Relaxed structures: Fm-3m Ir(100) on Pm-3m HfIr3(100)

2 cells of Ir(100) on 1 of HfIr3(100), with [010] along [010]; the film is strained by +2.4% and +2.4% in the plane and −1.7% along its normal. The learned potential PET-MAD placed the film on the substrate, for up to three pairs of terminations. DFT then relaxed up to 6 Å on each side of the interface, with the rest of the substrate held and the rest of the film rigid, and the same atoms of each slab alone.

The interface (3 Hf and 23 Ir atoms), relaxed in r2SCAN+rVV10:
26
Lattice="3.926 0 0 0 3.926 0 0 0 36" pbc="T T F"
Ir 0.002 1.965 6.531
Ir 1.967 3.92 6.531
Hf 0.002 0.002 8.422
Ir 1.964 1.962 8.38
Ir 0.003 1.962 10.367
Ir 1.964 3.924 10.367
Ir 1.965 1.962 12.325
Hf 0.001 3.925 12.331
Ir 0.001 1.962 14.301
Ir 1.965 3.925 14.301
Hf 0.001 0 16.216
Ir 1.965 1.963 16.27
Ir 1.965 0 18.245
Ir 0.001 1.963 18.245
Ir 1.965 1.963 20.094
Ir 0.001 0 20.151
Ir 1.965 0 21.99
Ir 0.002 1.963 21.99
Ir 0.002 0 23.869
Ir 1.965 1.963 23.869
Ir 1.965 0 25.767
Ir 0.002 1.963 25.767
Ir 1.966 1.961 27.665
Ir 0.003 3.925 27.665
Ir 0.006 1.961 29.437
Ir 1.969 3.924 29.437

The slab of Pm-3m HfIr3(100) alone (3 Hf and 9 Ir atoms), relaxed in r2SCAN+rVV10:
12
Lattice="3.926 0 0 0 3.926 0 0 0 23.04" pbc="T T F"
Ir 0.002 1.965 6.669
Ir 1.967 3.92 6.669
Ir 1.964 1.962 8.518
Hf 0.002 0.002 8.56
Ir 0.003 1.962 10.504
Ir 1.964 3.924 10.505
Hf 0.002 3.925 12.443
Ir 1.965 1.962 12.464
Ir 0.002 1.962 14.439
Ir 1.965 3.925 14.438
Ir 1.965 1.961 16.329
Hf 0.001 3.925 16.314

The strained slab of Fm-3m Ir(100) alone (14 Ir atoms), relaxed in r2SCAN+rVV10:
14
Lattice="3.926 0 0 0 3.926 0 0 0 25.6" pbc="T T F"
Ir 1.966 0.002 7.255
Ir 0.003 1.965 7.255
Ir 0.003 0.002 9.015
Ir 1.966 1.965 9.015
Ir 1.966 0.002 10.941
Ir 0.003 1.965 10.941
Ir 0.003 0.002 12.798
Ir 1.966 1.965 12.798
Ir 1.966 0.002 14.697
Ir 0.003 1.965 14.697
Ir 0.005 0 16.595
Ir 1.968 1.963 16.595
Ir 1.971 0 18.367
Ir 0.008 1.963 18.367

The interface (3 Hf and 23 Ir atoms), relaxed in r2SCAN+rVV10:
26
Lattice="3.926 0 0 0 3.926 0 0 0 36" pbc="T T F"
Ir 1.966 1.959 6.546
Hf 0.001 3.925 6.539
Ir 1.965 0 8.456
Ir 0.003 1.96 8.456
Ir 1.962 1.963 10.425
Hf 3.923 0.001 10.468
Ir 1.961 0 12.408
Ir 3.925 1.963 12.408
Hf 3.925 0 14.322
Ir 1.962 1.963 14.4
Ir 1.962 0 16.376
Ir 3.925 1.963 16.376
Ir 1.962 1.964 18.232
Ir 3.925 0.001 18.254
Ir 1.962 0.001 20.109
Ir 3.925 1.963 20.109
Ir 3.925 0.001 22.006
Ir 1.962 1.964 22.007
Ir 1.962 0.001 23.872
Ir 3.925 1.964 23.872
Ir 3.925 0.001 25.77
Ir 1.962 1.964 25.77
Ir 0.001 1.962 27.668
Ir 1.964 3.925 27.668
Ir 1.966 1.962 29.44
Ir 0.003 3.925 29.44

The slab of Pm-3m HfIr3(100) alone (3 Hf and 9 Ir atoms), relaxed in r2SCAN+rVV10:
12
Lattice="3.926 0 0 0 3.926 0 0 0 23.04" pbc="T T F"
Ir 1.966 1.959 6.678
Hf 0.001 3.925 6.67
Ir 1.965 0 8.587
Ir 0.003 1.96 8.587
Hf 3.923 0.001 10.599
Ir 1.962 1.963 10.557
Ir 1.961 0 12.526
Ir 3.925 1.963 12.526
Hf 3.924 0 14.481
Ir 1.962 1.963 14.523
Ir 0 1.964 16.399
Ir 1.96 3.926 16.399
